Relaxed structures: P-3m1 ZrTe2(0001) on Fm-3m Cu(111)

7 cells of ZrTe2(0001) on 16 of Cu(111), with [1-540] along [10-1]; the film is strained by −4.3% and −4.3% in the plane and +3.6% along its normal. The learned potential PET-MAD placed the film on the substrate, for up to three pairs of terminations. DFT then relaxed up to 6 Å on each side of the interface, with the rest of the substrate held and the rest of the film rigid, and the same atoms of each slab alone.

The interface (96 Cu, 28 Te and 14 Zr atoms), relaxed in r2SCAN+rVV10:
138
Lattice="10.0957 0 0 -5.0479 8.7432 0 0 0 38.4" pbc="T T F"
Cu 1.262 0.724 7.575
Cu 3.787 0.724 7.575
Cu 6.31 0.724 7.575
Cu 8.834 0.724 7.575
Cu 0.001 2.909 7.575
Cu 2.524 2.909 7.575
Cu 5.048 2.909 7.575
Cu 7.572 2.909 7.575
Cu -1.261 5.095 7.575
Cu 1.262 5.095 7.575
Cu 3.786 5.095 7.575
Cu 6.31 5.095 7.575
Cu -2.523 7.281 7.575
Cu 0.001 7.281 7.575
Cu 2.525 7.281 7.575
Cu 5.048 7.281 7.575
Cu 0 1.452 9.602
Cu 2.524 1.452 9.602
Cu 5.048 1.452 9.602
Cu 7.572 1.452 9.602
Cu -1.262 3.638 9.602
Cu 1.262 3.638 9.602
Cu 3.786 3.638 9.602
Cu 6.31 3.638 9.602
Cu -2.524 5.824 9.602
Cu 0 5.824 9.602
Cu 2.524 5.824 9.602
Cu 5.048 5.824 9.602
Cu -3.786 8.009 9.602
Cu -1.262 8.009 9.602
Cu 1.262 8.009 9.602
Cu 3.786 8.009 9.602
Cu 0.005 0.002 11.635
Cu 2.529 0.002 11.635
Cu 5.053 0.002 11.635
Cu 7.577 0.002 11.635
Cu -1.257 2.188 11.635
Cu 1.267 2.188 11.635
Cu 3.791 2.188 11.635
Cu 6.315 2.188 11.635
Cu -2.519 4.374 11.635
Cu 0.005 4.374 11.635
Cu 2.529 4.374 11.635
Cu 5.053 4.374 11.635
Cu -3.781 6.559 11.635
Cu -1.257 6.559 11.635
Cu 1.267 6.559 11.635
Cu 3.791 6.559 11.635
Cu 1.277 0.724 13.694
Cu 3.801 0.722 13.681
Cu 6.327 0.728 13.678
Cu 8.845 0.725 13.683
Cu 0.014 2.907 13.676
Cu 2.541 2.912 13.684
Cu 5.06 2.912 13.681
Cu 7.588 2.909 13.687
Cu -1.25 5.098 13.679
Cu 1.28 5.098 13.68
Cu 3.801 5.093 13.682
Cu 6.323 5.098 13.691
Cu -2.506 7.283 13.684
Cu 0.011 7.282 13.684
Cu 2.54 7.284 13.693
Cu 5.063 7.283 13.676
Cu 0.033 1.439 15.745
Cu 2.568 1.442 15.737
Cu 5.085 1.438 15.713
Cu 7.607 1.437 15.749
Cu -1.222 3.631 15.719
Cu 1.296 3.62 15.717
Cu 6.343 3.619 15.738
Cu -2.485 5.813 15.744
Cu 0.04 5.807 15.725
Cu 2.565 5.811 15.738
Cu 5.076 5.817 15.73
Cu -3.751 7.983 15.734
Cu 1.292 8.005 15.732
Cu 3.834 8.001 15.736
Cu 3.827 3.625 15.754
Cu -1.226 8.002 15.751
Cu -2.482 4.347 17.75
Cu 1.3 6.55 17.743
Cu -1.234 2.179 17.758
Cu 1.304 2.172 17.755
Cu 3.832 2.167 17.772
Cu 6.336 2.163 17.773
Cu 2.549 4.35 17.755
Cu 0.039 4.353 17.756
Cu 5.088 4.368 17.765
Cu -3.755 6.526 17.781
Cu -1.212 6.536 17.758
Cu 3.811 6.549 17.781
Cu -4.997 8.73 17.778
Cu -2.501 8.724 17.764
Cu 0.028 8.739 17.776
Cu 2.569 8.719 17.759
Te 1.342 0.267 20.202
Te 4.96 1.516 20.188
Te 5.672 5.273 20.214
Te 2.788 7.753 20.216
Te -1.535 2.786 20.251
Te 2.045 4.012 20.257
Te -0.812 6.509 20.278
Zr 9.288 0.696 22.113
Zr 2.804 1.94 22.107
Zr 6.4 3.192 22.11
Zr 3.516 5.694 22.116
Zr -2.983 6.942 22.123
Zr 0.635 8.197 22.116
Zr -0.088 4.442 22.151
Te 7.13 1.119 23.925
Te 0.643 2.346 23.931
Te 4.235 3.604 23.921
Te -2.267 4.857 23.937
Te 1.361 6.12 23.937
Te 4.952 7.359 23.93
Te -1.528 8.603 23.925
Te 1.352 0.262 27.079
Te 4.958 1.511 27.079
Te -1.532 2.76 27.079
Te 2.074 4.009 27.079
Te 5.679 5.258 27.079
Te -0.811 6.507 27.079
Te 2.795 7.756 27.079
Zr 9.286 0.67 28.933
Zr 2.796 1.919 28.933
Zr 6.401 3.168 28.933
Zr -0.089 4.417 28.933
Zr 3.517 5.666 28.933
Zr -2.973 6.915 28.933
Zr 0.632 8.164 28.933
Te 7.125 1.096 30.79
Te 0.635 2.345 30.79
Te 4.241 3.594 30.79
Te -2.249 4.843 30.79
Te 1.356 6.092 30.79
Te 4.962 7.341 30.79
Te -1.528 8.59 30.79

The strained slab of P-3m1 ZrTe2(0001) alone (28 Te and 14 Zr atoms), relaxed in r2SCAN+rVV10:
42
Lattice="10.0957 0 0 -5.0479 8.7432 0 0 0 24" pbc="T T F"
Te 1.344 0.277 6.652
Te 4.949 1.526 6.652
Te -1.541 2.775 6.652
Te 2.065 4.024 6.652
Te 5.67 5.273 6.652
Te -0.82 6.522 6.652
Te 2.786 7.771 6.652
Zr 9.278 0.691 8.511
Zr 2.788 1.94 8.511
Zr 6.394 3.189 8.511
Zr -0.096 4.438 8.511
Zr 3.509 5.687 8.511
Zr -2.981 6.936 8.511
Zr 0.625 8.185 8.511
Te 7.117 1.113 10.365
Te 0.627 2.362 10.365
Te 4.232 3.611 10.365
Te -2.258 4.86 10.365
Te 1.348 6.109 10.365
Te 4.953 7.358 10.365
Te -1.537 8.607 10.365
Te 1.354 0.277 13.637
Te 4.959 1.526 13.637
Te -1.531 2.775 13.637
Te 2.075 4.024 13.637
Te 5.681 5.274 13.637
Te -0.81 6.522 13.637
Te 2.796 7.771 13.637
Zr 9.287 0.686 15.491
Zr 2.797 1.935 15.491
Zr 6.402 3.184 15.491
Zr -0.088 4.433 15.491
Zr 3.518 5.682 15.491
Zr -2.972 6.931 15.491
Zr 0.633 8.18 15.491
Te 7.127 1.111 17.348
Te 0.636 2.36 17.348
Te 4.242 3.609 17.348
Te -2.248 4.858 17.348
Te 1.357 6.107 17.348
Te 4.963 7.356 17.348
Te -1.527 8.605 17.348
